Relaxed structures from a DFT study of NO adsorbed on bare NiSi(010), in the setting Pnma, whose b is the shortest axis

They can include metastable forms and reference structures, such as a clean host or a free molecule. Learned potentials proposed many of the starting structures, and made any amorphous part.

A slab (NNi40OSi40), relaxed in r2SCAN+rVV10 with the first 32 atoms held:
82
Lattice="10.1792 0 0 0 11.0949 0 0 0 24" pbc="T T F"
Si 4.181 0.468 5
Si 9.271 0.468 5
Si 1.636 2.305 5
Si 6.726 2.305 5
Ni 5.048 3.819 5
Ni 10.138 3.819 5
Ni 2.503 4.502 5
Ni 7.593 4.502 5
Si 4.181 6.016 5
Si 9.271 6.016 5
Si 1.636 7.853 5
Si 6.726 7.853 5
Ni 5.048 9.367 5
Ni 10.138 9.367 5
Ni 2.503 10.049 5
Ni 7.593 10.049 5
Ni 2.586 1.046 6.674
Ni 7.676 1.046 6.674
Ni 0.041 1.728 6.674
Ni 5.131 1.728 6.674
Si 3.453 3.242 6.674
Si 8.543 3.242 6.674
Si 0.908 5.079 6.674
Si 5.998 5.079 6.674
Ni 2.586 6.593 6.674
Ni 7.676 6.593 6.674
Ni 0.041 7.276 6.674
Ni 5.131 7.276 6.674
Si 3.453 8.79 6.674
Si 8.543 8.79 6.674
Si 0.908 10.627 6.674
Si 5.998 10.627 6.674
Si 4.171 0.434 8.314
Si 9.255 0.442 8.315
Si 1.645 2.33 8.323
Si 6.742 2.32 8.324
Ni 5.047 3.819 8.31
Ni 10.127 3.829 8.329
Ni 7.576 4.515 8.33
Si 4.167 6.017 8.348
Si 9.26 6.019 8.348
Ni 5.037 9.347 8.333
Ni 2.485 4.512 8.371
Si 1.622 7.838 8.362
Si 6.714 7.833 8.351
Ni 10.127 9.361 8.387
Ni 2.489 10.042 8.35
Ni 7.582 10.038 8.36
Ni 0.049 1.721 9.882
Ni 5.145 1.712 9.921
Ni 2.599 1.091 10.018
Ni 7.691 1.078 10.025
Si 3.507 3.237 9.971
Si 8.531 3.244 9.984
Si 5.986 5.052 10.034
Ni 7.655 6.58 10.043
Ni 5.119 7.238 10.033
Si 8.51 8.747 10.036
Si 3.468 8.771 10.028
Si 6.001 10.642 9.996
Si 0.93 10.686 10.022
Si 0.865 5.042 10.067
Ni 2.556 6.591 10.055
Ni 0.013 7.232 10.062
Ni 2.471 4.435 11.505
Ni 5.026 9.4 11.543
Ni 10.078 9.423 11.491
Ni 2.505 10.09 11.53
Ni 7.551 10.082 11.545
Si 4.263 0.444 11.635
Ni 10.078 3.666 11.608
Ni 4.995 3.771 11.584
Ni 7.52 4.425 11.567
Si 9.261 5.822 11.645
Si 4.181 5.891 11.642
Si 1.632 8.011 11.601
Si 9.279 0.459 11.652
Si 1.798 2.321 11.745
Si 6.692 2.3 11.655
Si 6.73 7.954 11.656
N 10.018 1.887 12.452
O 1.151 1.49 13.056

A slab (NNi40OSi40), relaxed in r2SCAN+rVV10 with the first 32 atoms held:
82
Lattice="10.1792 0 0 0 11.0949 0 0 0 24" pbc="T T F"
Si 4.181 0.468 5
Si 9.271 0.468 5
Si 1.636 2.305 5
Si 6.726 2.305 5
Ni 5.048 3.819 5
Ni 10.138 3.819 5
Ni 2.503 4.502 5
Ni 7.593 4.502 5
Si 4.181 6.016 5
Si 9.271 6.016 5
Si 1.636 7.853 5
Si 6.726 7.853 5
Ni 5.048 9.367 5
Ni 10.138 9.367 5
Ni 2.503 10.049 5
Ni 7.593 10.049 5
Ni 2.586 1.046 6.674
Ni 7.676 1.046 6.674
Ni 0.041 1.728 6.674
Ni 5.131 1.728 6.674
Si 3.453 3.242 6.674
Si 8.543 3.242 6.674
Si 0.908 5.079 6.674
Si 5.998 5.079 6.674
Ni 2.586 6.593 6.674
Ni 7.676 6.593 6.674
Ni 0.041 7.276 6.674
Ni 5.131 7.276 6.674
Si 3.453 8.79 6.674
Si 8.543 8.79 6.674
Si 0.908 10.627 6.674
Si 5.998 10.627 6.674
Si 1.61 2.296 8.335
Si 6.718 2.302 8.349
Ni 7.58 4.493 8.336
Si 4.177 5.983 8.322
Si 9.257 5.997 8.311
Si 1.629 7.903 8.296
Si 6.718 7.891 8.312
Ni 10.121 9.391 8.336
Ni 2.492 10.076 8.33
Ni 7.598 10.079 8.315
Si 4.192 0.48 8.354
Si 9.288 0.492 8.37
Ni 5.035 3.799 8.355
Ni 10.127 3.803 8.363
Ni 2.488 4.47 8.384
Ni 5.03 9.385 8.367
Ni 2.578 1.057 9.948
Ni 2.573 6.626 9.918
Ni 7.669 6.623 9.941
Ni 0.028 7.296 9.934
Ni 7.685 1.074 10.034
Si 8.565 3.244 10.038
Si 0.867 5.149 9.988
Si 6.004 5.111 9.996
Ni 5.113 7.279 9.959
Si 3.4 8.793 10.019
Si 8.53 8.798 9.998
Si 6.054 10.631 9.995
Ni 0.061 1.684 10.131
Ni 5.128 1.697 10.097
Si 3.462 3.205 10.072
Si 0.935 10.586 10.062
Ni 5.026 3.874 11.544
Ni 10.092 3.916 11.55
Ni 2.446 4.592 11.463
Ni 7.581 4.575 11.529
Ni 5.033 9.341 11.463
Si 6.768 2.457 11.643
Si 4.194 5.99 11.6
Si 1.654 7.867 11.626
Si 6.75 7.865 11.623
Ni 10.082 9.298 11.572
Ni 7.537 9.998 11.582
Si 9.261 0.318 11.658
Si 4.326 0.357 11.745
Si 1.642 2.464 11.669
Si 9.292 6.06 11.651
Ni 2.461 10.012 11.66
N 2.917 0.436 12.738
O 2.143 1.59 13.017

A slab (NNi40OSi40), relaxed in r2SCAN+rVV10 with the first 32 atoms held:
82
Lattice="10.1792 0 0 0 11.0949 0 0 0 24" pbc="T T F"
Si 4.181 0.468 5
Si 9.271 0.468 5
Si 1.636 2.305 5
Si 6.726 2.305 5
Ni 5.048 3.819 5
Ni 10.138 3.819 5
Ni 2.503 4.502 5
Ni 7.593 4.502 5
Si 4.181 6.016 5
Si 9.271 6.016 5
Si 1.636 7.853 5
Si 6.726 7.853 5
Ni 5.048 9.367 5
Ni 10.138 9.367 5
Ni 2.503 10.049 5
Ni 7.593 10.049 5
Ni 2.586 1.046 6.674
Ni 7.676 1.046 6.674
Ni 0.041 1.728 6.674
Ni 5.131 1.728 6.674
Si 3.453 3.242 6.674
Si 8.543 3.242 6.674
Si 0.908 5.079 6.674
Si 5.998 5.079 6.674
Ni 2.586 6.593 6.674
Ni 7.676 6.593 6.674
Ni 0.041 7.276 6.674
Ni 5.131 7.276 6.674
Si 3.453 8.79 6.674
Si 8.543 8.79 6.674
Si 0.908 10.627 6.674
Si 5.998 10.627 6.674
Si 4.188 0.473 8.347
Si 1.612 2.32 8.316
Ni 2.491 4.495 8.345
Ni 7.579 4.487 8.348
Si 4.189 5.99 8.317
Si 9.241 5.991 8.306
Si 1.637 7.894 8.3
Si 6.711 7.885 8.326
Ni 10.125 9.383 8.332
Ni 2.496 10.062 8.336
Ni 7.59 10.077 8.325
Si 9.29 0.484 8.373
Si 6.721 2.292 8.356
Ni 5.047 3.807 8.353
Ni 10.118 3.801 8.357
Ni 5.019 9.386 8.383
Ni 2.581 1.089 9.918
Ni 2.579 6.596 9.906
Ni 0.022 7.277 9.899
Ni 7.686 1.064 10.048
Si 3.466 3.248 10.027
Si 8.583 3.226 10.047
Si 0.88 5.125 9.981
Si 6.008 5.114 10.01
Ni 7.665 6.631 9.985
Ni 5.096 7.293 9.974
Si 8.523 8.789 9.991
Si 6.037 10.63 10.022
Ni 0.076 1.664 10.13
Ni 5.114 1.699 10.077
Si 3.354 8.772 10.068
Si 0.977 10.549 10.053
Ni 5.019 3.862 11.537
Ni 2.468 4.598 11.497
Ni 7.604 4.562 11.526
Ni 10.087 9.244 11.539
Ni 4.964 9.403 11.525
Si 9.306 0.28 11.636
Si 6.757 2.458 11.623
Ni 10.129 3.878 11.557
Si 4.23 5.988 11.627
Si 6.691 7.916 11.62
Ni 7.549 10.011 11.577
Si 4.129 0.41 11.677
Si 1.706 2.469 11.657
Si 9.35 6.029 11.651
Si 1.575 7.666 11.676
Ni 2.361 9.794 11.789
N 2.635 1.114 12.434
O 1.895 0.13 13.012

A slab (NNi40OSi40), relaxed in rev-vdW-DF2 with the first 32 atoms held:
82
Lattice="10.2708 0 0 0 11.1947 0 0 0 24.216" pbc="T T F"
Si 4.219 0.472 5.045
Si 9.354 0.472 5.045
Si 1.651 2.326 5.045
Si 6.787 2.326 5.045
Ni 5.093 3.853 5.045
Ni 10.229 3.853 5.045
Ni 2.526 4.543 5.045
Ni 7.661 4.543 5.045
Si 4.219 6.07 5.045
Si 9.354 6.07 5.045
Si 1.651 7.924 5.045
Si 6.787 7.924 5.045
Ni 5.093 9.451 5.045
Ni 10.229 9.451 5.045
Ni 2.526 10.139 5.045
Ni 7.661 10.139 5.045
Ni 2.609 1.055 6.734
Ni 7.745 1.055 6.734
Ni 0.041 1.744 6.734
Ni 5.177 1.744 6.734
Si 3.484 3.271 6.734
Si 8.62 3.271 6.734
Si 0.916 5.125 6.734
Si 6.052 5.125 6.734
Ni 2.609 6.652 6.734
Ni 7.745 6.652 6.734
Ni 0.041 7.341 6.734
Ni 5.177 7.341 6.734
Si 3.484 8.869 6.734
Si 8.62 8.869 6.734
Si 0.916 10.723 6.734
Si 6.052 10.723 6.734
Si 4.188 0.509 8.45
Si 9.323 0.511 8.435
Si 1.629 2.316 8.431
Si 6.754 2.309 8.428
Ni 5.067 3.833 8.418
Ni 10.207 3.837 8.409
Ni 2.507 4.523 8.4
Ni 7.657 4.532 8.374
Si 4.195 6.042 8.393
Si 9.356 6.048 8.393
Si 1.628 7.944 8.389
Si 6.779 7.972 8.37
Ni 5.079 9.48 8.404
Ni 10.219 9.472 8.429
Ni 7.649 10.164 8.42
Ni 2.51 10.15 8.463
Si 6.084 5.147 9.993
Ni 2.617 6.664 9.974
Ni 7.759 6.676 9.999
Ni 5.215 7.315 10.009
Si 8.594 3.312 10.129
Si 0.919 5.124 10.068
Ni 0.053 7.306 10.088
Si 3.521 8.797 10.07
Si 8.617 8.832 10.066
Si 6.057 10.729 10.12
Si 0.882 10.777 10.122
Ni 2.578 1.117 10.166
Ni 7.71 1.09 10.15
Ni 5.141 1.763 10.176
Ni 10.27 1.755 10.156
Si 3.475 3.353 10.177
Ni 5.085 4.023 11.639
Ni 5.069 9.394 11.62
Ni 10.169 9.405 11.624
Ni 7.595 10.013 11.644
Ni 2.468 10.07 11.553
Si 4.19 0.312 11.717
Si 1.639 2.571 11.724
Ni 10.139 3.954 11.66
Ni 7.585 4.644 11.68
Ni 2.486 4.704 11.705
Si 1.646 7.944 11.729
Si 9.297 0.324 11.754
Si 6.772 2.498 11.759
Si 9.331 6.101 11.75
Si 6.812 7.83 11.834
Si 4.989 6.234 12.115
N 2.501 6.508 12.36
O 3.727 6.953 13.022

A slab (NNi40OSi40), relaxed in vdW-DF2 with the first 32 atoms held:
82
Lattice="10.5823 0 0 0 11.5342 0 0 0 24.9504" pbc="T T F"
Si 4.347 0.486 5.198
Si 9.638 0.486 5.198
Si 1.701 2.396 5.198
Si 6.992 2.396 5.198
Ni 5.248 3.97 5.198
Ni 10.54 3.97 5.198
Ni 2.602 4.68 5.198
Ni 7.894 4.68 5.198
Si 4.347 6.254 5.198
Si 9.638 6.254 5.198
Si 1.701 8.164 5.198
Si 6.992 8.164 5.198
Ni 5.248 9.738 5.198
Ni 10.54 9.738 5.198
Ni 2.602 10.447 5.198
Ni 7.894 10.447 5.198
Ni 2.688 1.087 6.938
Ni 7.98 1.087 6.938
Ni 0.043 1.796 6.938
Ni 5.334 1.796 6.938
Si 3.59 3.37 6.938
Si 8.881 3.37 6.938
Si 0.944 5.28 6.938
Si 6.236 5.28 6.938
Ni 2.688 6.854 6.938
Ni 7.98 6.854 6.938
Ni 0.043 7.564 6.938
Ni 5.334 7.564 6.938
Si 3.59 9.138 6.938
Si 8.881 9.138 6.938
Si 0.944 11.048 6.938
Si 6.236 11.048 6.938
Ni 10.529 3.975 8.641
Ni 7.904 4.642 8.637
Si 4.323 6.2 8.634
Si 9.619 6.221 8.646
Si 1.643 8.223 8.587
Si 6.982 8.226 8.615
Si 4.298 0.511 8.693
Si 9.592 0.503 8.671
Si 1.665 2.404 8.664
Si 6.943 2.397 8.669
Ni 5.24 3.983 8.672
Ni 2.602 4.625 8.656
Ni 5.255 9.804 8.651
Ni 10.541 9.792 8.676
Ni 2.601 10.432 8.711
Ni 7.901 10.438 8.681
Ni 2.637 6.895 10.138
Si 0.955 5.292 10.329
Si 6.28 5.36 10.282
Ni 7.989 6.919 10.324
Ni 5.373 7.527 10.269
Si 3.635 9.008 10.332
Ni 7.923 1.136 10.445
Ni 10.566 1.761 10.433
Si 8.866 3.341 10.412
Ni 0.038 7.474 10.42
Si 8.927 9.074 10.362
Si 0.924 11.13 10.427
Si 6.229 11.115 10.412
Ni 2.631 1.18 10.455
Ni 5.261 1.81 10.48
Si 3.575 3.441 10.514
Ni 2.567 10.326 11.815
Ni 10.464 4.065 11.918
Ni 5.25 4.215 11.938
Ni 7.848 4.715 11.932
Ni 5.199 9.732 11.871
Ni 10.532 9.687 11.911
Ni 7.817 10.287 11.908
Ni 2.535 4.842 12.02
Si 1.737 8.149 12.046
Si 4.257 0.316 12.059
Si 9.559 0.259 12.082
Si 6.924 2.599 12.088
Si 1.675 2.671 12.074
Si 9.592 6.205 12.091
Si 6.896 8.114 12.162
Si 5.214 6.438 12.592
N 2.568 6.698 12.695
O 3.853 7.138 13.368

A slab (NNi40OSi40), relaxed in RPBE with the first 32 atoms held:
82
Lattice="10.3644 0 0 0 11.2968 0 0 0 24.4368" pbc="T T F"
Si 4.257 0.476 5.091
Si 9.44 0.476 5.091
Si 1.666 2.347 5.091
Si 6.848 2.347 5.091
Ni 5.14 3.889 5.091
Ni 10.322 3.889 5.091
Ni 2.549 4.584 5.091
Ni 7.731 4.584 5.091
Si 4.257 6.125 5.091
Si 9.44 6.125 5.091
Si 1.666 7.996 5.091
Si 6.848 7.996 5.091
Ni 5.14 9.537 5.091
Ni 10.322 9.537 5.091
Ni 2.549 10.232 5.091
Ni 7.731 10.232 5.091
Ni 2.633 1.065 6.795
Ni 7.816 1.065 6.795
Ni 0.042 1.759 6.795
Ni 5.224 1.759 6.795
Si 3.516 3.301 6.795
Si 8.699 3.301 6.795
Si 0.924 5.171 6.795
Si 6.107 5.171 6.795
Ni 2.633 6.713 6.795
Ni 7.816 6.713 6.795
Ni 0.042 7.408 6.795
Ni 5.224 7.408 6.795
Si 3.516 8.95 6.795
Si 8.699 8.95 6.795
Si 0.924 10.82 6.795
Si 6.107 10.82 6.795
Ni 7.728 4.568 8.447
Si 4.253 6.072 8.449
Si 1.653 8.044 8.444
Si 6.851 8.063 8.432
Si 4.241 0.519 8.533
Si 9.418 0.525 8.52
Si 1.654 2.332 8.514
Si 6.832 2.327 8.51
Ni 5.115 3.854 8.497
Ni 10.302 3.861 8.494
Ni 2.53 4.557 8.478
Si 9.46 6.082 8.454
Ni 5.127 9.572 8.487
Ni 10.309 9.569 8.509
Ni 2.534 10.257 8.547
Ni 7.721 10.268 8.498
Ni 2.64 6.724 10.008
Ni 7.831 6.726 10.043
Si 6.137 5.189 10.078
Ni 0.063 7.373 10.145
Ni 5.257 7.374 10.076
Si 8.665 3.365 10.238
Si 0.926 5.178 10.16
Si 3.546 8.869 10.153
Si 8.684 8.897 10.151
Si 6.125 10.822 10.227
Si 0.883 10.873 10.229
Ni 2.598 1.133 10.283
Ni 7.783 1.109 10.271
Ni 5.192 1.78 10.287
Ni 10.355 1.774 10.276
Si 3.503 3.387 10.28
Ni 5.131 9.44 11.716
Ni 10.268 9.44 11.728
Ni 2.488 10.146 11.657
Si 4.241 0.268 11.786
Si 9.385 0.272 11.838
Si 1.643 2.647 11.801
Ni 10.22 4.037 11.779
Ni 5.123 4.072 11.753
Ni 7.644 4.741 11.802
Ni 2.523 4.789 11.822
Si 9.409 6.216 11.847
Si 1.697 7.986 11.802
Ni 7.665 10.06 11.767
Si 6.842 2.568 11.851
Si 6.899 7.835 11.926
Si 4.959 6.304 12.174
N 2.513 6.575 12.568
O 3.77 7.03 13.191

A slab (NNi40OSi40), relaxed in rev-vdW-DF2 with the first 32 atoms held:
82
Lattice="10.2708 0 0 0 11.1947 0 0 0 24.216" pbc="T T F"
Si 4.219 0.472 5.045
Si 9.354 0.472 5.045
Si 1.651 2.326 5.045
Si 6.787 2.326 5.045
Ni 5.093 3.853 5.045
Ni 10.229 3.853 5.045
Ni 2.526 4.543 5.045
Ni 7.661 4.543 5.045
Si 4.219 6.07 5.045
Si 9.354 6.07 5.045
Si 1.651 7.924 5.045
Si 6.787 7.924 5.045
Ni 5.093 9.451 5.045
Ni 10.229 9.451 5.045
Ni 2.526 10.139 5.045
Ni 7.661 10.139 5.045
Ni 2.609 1.055 6.734
Ni 7.745 1.055 6.734
Ni 0.041 1.744 6.734
Ni 5.177 1.744 6.734
Si 3.484 3.271 6.734
Si 8.62 3.271 6.734
Si 0.916 5.125 6.734
Si 6.052 5.125 6.734
Ni 2.609 6.652 6.734
Ni 7.745 6.652 6.734
Ni 0.041 7.341 6.734
Ni 5.177 7.341 6.734
Si 3.484 8.869 6.734
Si 8.62 8.869 6.734
Si 0.916 10.723 6.734
Si 6.052 10.723 6.734
Si 9.324 0.432 8.37
Si 4.196 0.484 8.432
Si 6.764 2.328 8.399
Si 1.671 2.352 8.398
Ni 5.083 3.849 8.416
Ni 10.229 3.874 8.389
Ni 7.639 4.547 8.419
Si 4.195 6.082 8.426
Si 9.326 6.077 8.409
Si 1.633 7.92 8.424
Si 6.744 7.924 8.405
Ni 5.066 9.448 8.406
Ni 10.211 9.45 8.44
Ni 2.518 10.137 8.416
Ni 7.631 10.126 8.392
Ni 2.52 4.545 8.452
Ni 7.765 1.069 9.987
Ni 0.047 1.741 9.963
Si 8.64 3.239 10.041
Ni 2.592 1.107 10.137
Ni 5.212 1.699 10.136
Si 3.539 3.244 10.113
Si 6.03 5.13 10.106
Si 0.893 5.182 10.092
Ni 2.593 6.662 10.141
Ni 7.7 6.682 10.071
Ni 5.159 7.306 10.137
Ni 10.267 7.36 10.089
Si 3.501 8.855 10.111
Si 8.567 8.892 10.116
Si 6.072 10.704 10.088
Si 0.916 10.783 10.065
Ni 10.125 3.957 11.596
Ni 2.421 4.421 11.626
Ni 7.628 4.495 11.569
Ni 10.156 9.563 11.585
Ni 2.478 10.152 11.61
Si 4.227 0.386 11.73
Ni 5.112 3.78 11.671
Si 4.182 5.872 11.737
Si 1.597 8.063 11.706
Ni 5.057 9.465 11.654
Ni 7.641 10.199 11.707
Si 1.427 2.314 11.787
Si 6.914 2.314 11.806
Si 9.262 6.078 11.759
Si 6.828 8.055 11.756
Si 9.605 0.576 11.997
N 7.909 0.912 12.225
O 0.47 1.448 12.917

A slab (NNi40OSi40), relaxed in vdW-DF2 with the first 32 atoms held:
82
Lattice="10.5823 0 0 0 11.5342 0 0 0 24.9504" pbc="T T F"
Si 4.347 0.486 5.198
Si 9.638 0.486 5.198
Si 1.701 2.396 5.198
Si 6.992 2.396 5.198
Ni 5.248 3.97 5.198
Ni 10.54 3.97 5.198
Ni 2.602 4.68 5.198
Ni 7.894 4.68 5.198
Si 4.347 6.254 5.198
Si 9.638 6.254 5.198
Si 1.701 8.164 5.198
Si 6.992 8.164 5.198
Ni 5.248 9.738 5.198
Ni 10.54 9.738 5.198
Ni 2.602 10.447 5.198
Ni 7.894 10.447 5.198
Ni 2.688 1.087 6.938
Ni 7.98 1.087 6.938
Ni 0.043 1.796 6.938
Ni 5.334 1.796 6.938
Si 3.59 3.37 6.938
Si 8.881 3.37 6.938
Si 0.944 5.28 6.938
Si 6.236 5.28 6.938
Ni 2.688 6.854 6.938
Ni 7.98 6.854 6.938
Ni 0.043 7.564 6.938
Ni 5.334 7.564 6.938
Si 3.59 9.138 6.938
Si 8.881 9.138 6.938
Si 0.944 11.048 6.938
Si 6.236 11.048 6.938
Si 9.601 0.402 8.598
Si 6.934 2.437 8.597
Si 1.743 2.464 8.609
Ni 10.561 4.055 8.632
Ni 5.228 9.748 8.643
Ni 7.874 10.39 8.65
Si 4.302 0.47 8.675
Ni 5.248 4.004 8.668
Ni 2.621 4.665 8.712
Ni 7.884 4.657 8.684
Si 4.306 6.256 8.668
Si 9.586 6.272 8.673
Si 1.661 8.167 8.67
Si 6.93 8.167 8.655
Ni 10.535 9.752 8.695
Ni 2.602 10.407 8.672
Ni 7.941 1.115 10.143
Ni 0.094 1.807 10.079
Si 8.918 3.249 10.287
Si 0.938 11.164 10.348
Ni 5.349 1.688 10.45
Si 3.697 3.319 10.401
Si 6.207 5.31 10.428
Si 0.928 5.395 10.381
Ni 7.896 6.907 10.399
Ni 5.27 7.485 10.438
Ni 10.54 7.588 10.438
Si 3.596 9.085 10.413
Si 6.248 11.045 10.35
Ni 2.656 1.186 10.464
Ni 2.646 6.894 10.461
Si 8.797 9.133 10.454
Ni 10.43 4.079 11.814
Ni 7.882 4.552 11.813
Ni 2.47 4.473 11.903
Ni 5.19 9.792 11.925
Ni 10.445 9.914 11.911
Ni 2.537 10.453 11.877
Ni 5.324 3.858 11.966
Ni 7.811 10.476 12.03
Si 4.296 0.379 12.094
Si 1.324 2.349 12.089
Si 7.2 2.321 12.119
Si 4.258 5.936 12.08
Si 9.488 6.184 12.098
Si 6.943 8.326 12.102
Si 1.596 8.364 12.061
N 8.156 0.935 12.67
Si 9.771 0.383 12.785
O 0.376 1.488 13.246

A slab (NNi40OSi40), relaxed in RPBE with the first 32 atoms held:
82
Lattice="10.3644 0 0 0 11.2968 0 0 0 24.4368" pbc="T T F"
Si 4.257 0.476 5.091
Si 9.44 0.476 5.091
Si 1.666 2.347 5.091
Si 6.848 2.347 5.091
Ni 5.14 3.889 5.091
Ni 10.322 3.889 5.091
Ni 2.549 4.584 5.091
Ni 7.731 4.584 5.091
Si 4.257 6.125 5.091
Si 9.44 6.125 5.091
Si 1.666 7.996 5.091
Si 6.848 7.996 5.091
Ni 5.14 9.537 5.091
Ni 10.322 9.537 5.091
Ni 2.549 10.232 5.091
Ni 7.731 10.232 5.091
Ni 2.633 1.065 6.795
Ni 7.816 1.065 6.795
Ni 0.042 1.759 6.795
Ni 5.224 1.759 6.795
Si 3.516 3.301 6.795
Si 8.699 3.301 6.795
Si 0.924 5.171 6.795
Si 6.107 5.171 6.795
Ni 2.633 6.713 6.795
Ni 7.816 6.713 6.795
Ni 0.042 7.408 6.795
Ni 5.224 7.408 6.795
Si 3.516 8.95 6.795
Si 8.699 8.95 6.795
Si 0.924 10.82 6.795
Si 6.107 10.82 6.795
Si 9.425 0.428 8.438
Si 4.249 0.478 8.504
Si 1.7 2.38 8.472
Si 6.838 2.358 8.467
Ni 5.13 3.882 8.496
Ni 10.325 3.909 8.467
Ni 2.546 4.59 8.534
Ni 7.711 4.593 8.496
Si 4.247 6.133 8.503
Si 9.425 6.127 8.483
Si 1.664 7.997 8.499
Si 6.818 8.002 8.479
Ni 5.114 9.529 8.482
Ni 10.307 9.532 8.518
Ni 2.543 10.23 8.497
Ni 7.703 10.22 8.467
Ni 0.048 1.761 10.048
Ni 7.839 1.074 10.06
Si 8.713 3.266 10.13
Ni 2.62 1.112 10.221
Ni 5.268 1.714 10.218
Si 3.567 3.265 10.211
Si 0.894 5.231 10.19
Si 6.084 5.174 10.202
Ni 2.619 6.719 10.237
Ni 7.773 6.744 10.162
Ni 5.209 7.373 10.234
Ni 10.363 7.431 10.177
Si 3.532 8.936 10.209
Si 8.642 8.979 10.211
Si 6.127 10.799 10.181
Si 0.915 10.886 10.159
Ni 10.217 3.985 11.703
Ni 2.438 4.449 11.737
Ni 7.701 4.536 11.676
Ni 10.247 9.658 11.697
Ni 2.502 10.253 11.717
Si 4.278 0.387 11.811
Ni 5.168 3.795 11.78
Si 4.227 5.897 11.813
Si 9.357 6.125 11.841
Si 6.902 8.143 11.845
Si 1.615 8.153 11.783
Ni 5.108 9.55 11.767
Ni 7.718 10.307 11.822
Si 1.436 2.318 11.882
Si 7.004 2.327 11.89
Si 9.703 0.605 12.095
N 7.998 0.929 12.37
O 0.496 1.448 13.047
